Relaxed structures from a DFT study of the aqueous cleavage of the Si-Si bond of SiH2(OH)-SiH2SiH3 (a cluster model of silicon) by OH⁻; 3 further explicit waters

They can include metastable forms and fragments. Learned potentials proposed many of the starting structures.

The reactants' complex (15 H, 5 O and 3 Si atoms, charge -1, singlet), relaxed in B3LYP-D4 in a continuum of water:
23
pbc="F F F"
O 0.304 0.15 1.01
Si -0.336 -1.244 1.515
Si -1.775 -2.138 -0.129
Si -0.687 -2.14 -2.21
O 0.507 3.813 0.36
O 2.29 0.035 -0.762
O -1.017 1.681 -0.678
O 1.37 2.086 2.415
H 1.536 0.068 -0.105
H 0.7 -2.293 1.786
H -1.1 -1.105 2.797
H -3.026 -1.338 -0.268
H -2.188 -3.538 0.188
H -1.524 -2.735 -3.289
H -0.347 -0.749 -2.617
H 0.579 -2.917 -2.137
H -0.048 3.148 -0.105
H 1.88 0.254 -1.612
H -0.537 1.062 -0.047
H -0.769 1.374 -1.563
H 0.881 3.299 1.11
H 2.326 1.931 2.421
H 0.98 1.297 1.921

The products' complex (15 H, 5 O and 3 Si atoms, charge -1, singlet), relaxed in B3LYP-D4 in a continuum of water:
23
pbc="F F F"
O 0.991 -0.16 1.881
Si 2.022 -0.601 0.645
Si -1.919 -2.037 0.434
Si -2.348 0.126 -0.372
O 1.595 -0.058 -0.797
O 0.884 2.439 -0.924
O 0.746 -1.593 -2.744
O 0.485 2.572 1.768
H 0.778 0.803 1.925
H 3.386 -0.105 1.025
H 2.049 -2.09 0.733
H -0.574 -2.516 0.031
H -2.931 -2.979 -0.119
H -1.673 1.158 0.451
H -3.813 0.381 -0.327
H -1.898 0.26 -1.782
H -0.459 2.733 1.92
H 0.596 2.632 0.782
H 1.188 1.467 -0.915
H 0.203 -2.282 -2.337
H 1.058 -1.024 -1.971
H -2.018 -2.072 1.917
H 1.652 2.946 -1.223

An intermediate (15 H, 5 O and 3 Si atoms, charge -1, singlet), relaxed in B3LYP-D4 in a continuum of water:
23
pbc="F F F"
O 1.269 2.225 -0.061
Si -0.406 1.691 -0.616
Si -0.882 0.75 1.513
Si -0.201 -1.471 1.864
O 2.818 0.059 -0.195
O -1.943 0.964 -1.327
O 1.439 -1.874 -1.736
O -1.371 -1.571 -1.925
H 1.285 2.733 0.764
H 0.3 1.021 -1.741
H -0.891 3.098 -0.787
H -0.25 1.522 2.631
H -2.35 0.746 1.809
H -0.578 -1.936 3.23
H 1.274 -1.628 1.745
H -0.836 -2.408 0.898
H 2.269 0.888 -0.087
H 2.851 -0.334 0.69
H -2.753 1.145 -0.827
H 0.474 -1.692 -1.76
H 1.841 -1.158 -1.196
H -1.71 -2.13 -1.21
H -1.649 -0.642 -1.676

An intermediate (15 H, 5 O and 3 Si atoms, charge -1, singlet), relaxed in B3LYP-D4 in a continuum of water:
23
pbc="F F F"
O 0.618 -0.999 1.775
Si -0.99 -0.92 2.149
Si 1.524 1.588 0.024
Si -0.356 2.994 -0.238
O -1.848 -0.536 -1.445
O 0.701 -1.178 -2.194
O -1.942 -1.613 1.004
O 1.324 -2.889 -0.124
H 0.994 -0.19 1.277
H -1.355 0.506 2.342
H -1.204 -1.711 3.378
H 2.563 2.681 0.223
H 1.773 1.357 -1.467
H -1.56 2.233 -0.713
H -0.285 4.163 -1.175
H -0.796 3.59 1.064
H -1.848 0.428 -1.323
H 1.19 -0.362 -1.982
H -0.93 -0.75 -1.757
H 1.128 -2.276 0.623
H -1.941 -1.211 0.089
H 2.269 -3.089 -0.045
H 0.972 -1.816 -1.487
